Relaxed crystal structures

La2MnNi9 (Cmmm), relaxed in r2SCAN:
{"group": "Cmmm", "cell": {"a": 4.995, "b": 8.628, "c": 7.993}, "sites": [["La", "4k", 0, 0, 0.2386], ["Ni", "8n", 0, 0.3287, 0.2485], ["Mn", "2c", 0.5, 0, 0.5], ["Ni", "4f", 0.25, 0.25, 0.5], ["Ni", "2b", 0.5, 0, 0], ["Ni", "4e", 0.25, 0.25, 0]]}

LaFe2Ni3 (Cmmm), relaxed in r2SCAN:
{"group": "Cmmm", "cell": {"a": 4.98, "b": 8.97, "c": 4.012}, "sites": [["La", "2a", 0, 0, 0], ["Ni", "4i", 0, 0.3193, 0], ["Ni", "2c", 0.5, 0, 0.5], ["Fe", "4f", 0.25, 0.25, 0.5]]}

La2Fe5Ni12 (R-3m), relaxed in r2SCAN:
{"group": "R-3m", "cell": {"a": 8.446, "c": 12.252}, "sites": [["La", "6c", 0, 0, 0.3494], ["Fe", "6c", 0, 0, 0.0938], ["Fe", "9d", 0.5, 0, 0.5], ["Ni", "18f", 0.2862, 0, 0], ["Ni", "18h", 0.5059, 0.4941, 0.1569]]}

LaFeNi4 (P6222), relaxed in r2SCAN:
{"group": "P6_222", "cell": {"a": 4.997, "c": 11.997}, "sites": [["La", "3b", 0, 0, 0.5], ["Fe", "3c", 0.5, 0, 0], ["Ni", "6f", 0.5, 0, 0.3333], ["Ni", "6j", 0.3295, 0.659, 0.5]]}

La2Fe8Ni9 (R-3m), relaxed in r2SCAN:
{"group": "R-3m", "cell": {"a": 8.559, "c": 12.305}, "sites": [["La", "6c", 0, 0, 0.3416], ["Fe", "6c", 0, 0, 0.093], ["Ni", "9d", 0.5, 0, 0.5], ["Ni", "18f", 0.2821, 0, 0], ["Fe", "18h", 0.504, 0.496, 0.1596]]}

La2Fe5Ni12 (P63/mmc), relaxed in r2SCAN:
{"group": "P6_3/mmc", "cell": {"a": 8.427, "c": 8.189}, "sites": [["La", "2b", 0, 0, 0.25], ["La", "2d", "1/3", "2/3", 0.75], ["Fe", "4f", "1/3", "2/3", 0.1112], ["Fe", "6g", 0.5, 0, 0], ["Ni", "12j", 0.329, 0.9516, 0.25], ["Ni", "12k", 0.1695, 0.339, 0.9841]]}

La2MgMnNi8 (I-42d), relaxed in r2SCAN:
{"group": "I-42d", "cell": {"a": 7.052, "c": 14.107}, "sites": [["Mn", "4a", 0, 0, 0], ["Mg", "4b", 0, 0, 0.5], ["La", "8d", 0.2462, 0.25, 0.125], ["Ni", "16e", 0.1259, 0.1287, 0.3136], ["Ni", "16e", 0.1252, 0.8724, 0.1868]]}

La4Mg3MnNi16 (P-43m), relaxed in r2SCAN:
{"group": "P-43m", "cell": {"a": 7.067}, "sites": [["Mn", "1a", 0, 0, 0], ["Mg", "3c", 0, 0.5, 0.5], ["La", "4e", 0.2485, 0.2485, 0.2485], ["Ni", "4e", 0.6273, 0.6273, 0.6273], ["Ni", "12i", 0.126, 0.126, 0.6284]]}

La4Mg3FeNi16 (P-43m), relaxed in r2SCAN:
{"group": "P-43m", "cell": {"a": 7.056}, "sites": [["Fe", "1a", 0, 0, 0], ["Mg", "3c", 0, 0.5, 0.5], ["La", "4e", 0.2471, 0.2471, 0.2471], ["Ni", "4e", 0.6271, 0.6271, 0.6271], ["Ni", "12i", 0.1258, 0.1258, 0.6291]]}

La2MgMnNi8 (P-4m2), relaxed in r2SCAN:
{"group": "P-4m2", "cell": {"a": 4.986, "c": 7.055}, "sites": [["Mn", "1a", 0, 0, 0], ["Mg", "1c", 0.5, 0.5, 0.5], ["La", "2g", 0, 0.5, 0.2467], ["Ni", "4j", 0.2525, 0, 0.3714], ["Ni", "4k", 0.2454, 0.5, 0.8747]]}

La2Fe3Co2Ni12 (R-3m), relaxed in r2SCAN:
{"group": "R-3m", "cell": {"a": 8.413, "c": 12.228}, "sites": [["La", "6c", 0, 0, 0.3486], ["Co", "6c", 0, 0, 0.0929], ["Fe", "9d", 0.5, 0, 0.5], ["Ni", "18f", 0.285, 0, 0], ["Ni", "18h", 0.5053, 0.4947, 0.1562]]}

La2Fe5Ni12 (R32), relaxed in r2SCAN:
{"group": "R32", "cell": {"a": 8.465, "c": 12.114}, "sites": [["La", "6c", 0, 0, 0.3461], ["Fe", "6c", 0, 0, 0.0946], ["Fe", "9d", 0.2817, 0, 0], ["Ni", "9d", 0.7088, 0, 0], ["Ni", "9e", 0.5015, 0, 0.5], ["Ni", "18f", 0.5019, 0.4955, 0.1554]]}

La2Fe5Ni12 (C2/m), relaxed in r2SCAN:
{"group": "C2/m", "cell": {"a": 9.512, "b": 8.367, "c": 6.384, "beta": 98.43}, "sites": [["La", "4i", 0.3394, 0, 0.6335], ["Fe", "4i", 0.1003, 0, 0.9159], ["Fe", "2c", 0, 0, 0.5], ["Fe", "4g", 0, 0.2991, 0], ["Ni", "4e", 0.25, 0.25, 0], ["Ni", "8j", 0.1388, 0.1464, 0.2803], ["Ni", "8j", 0.4008, 0.2578, 0.3372], ["Ni", "4i", 0.6584, 0, 0.8538]]}
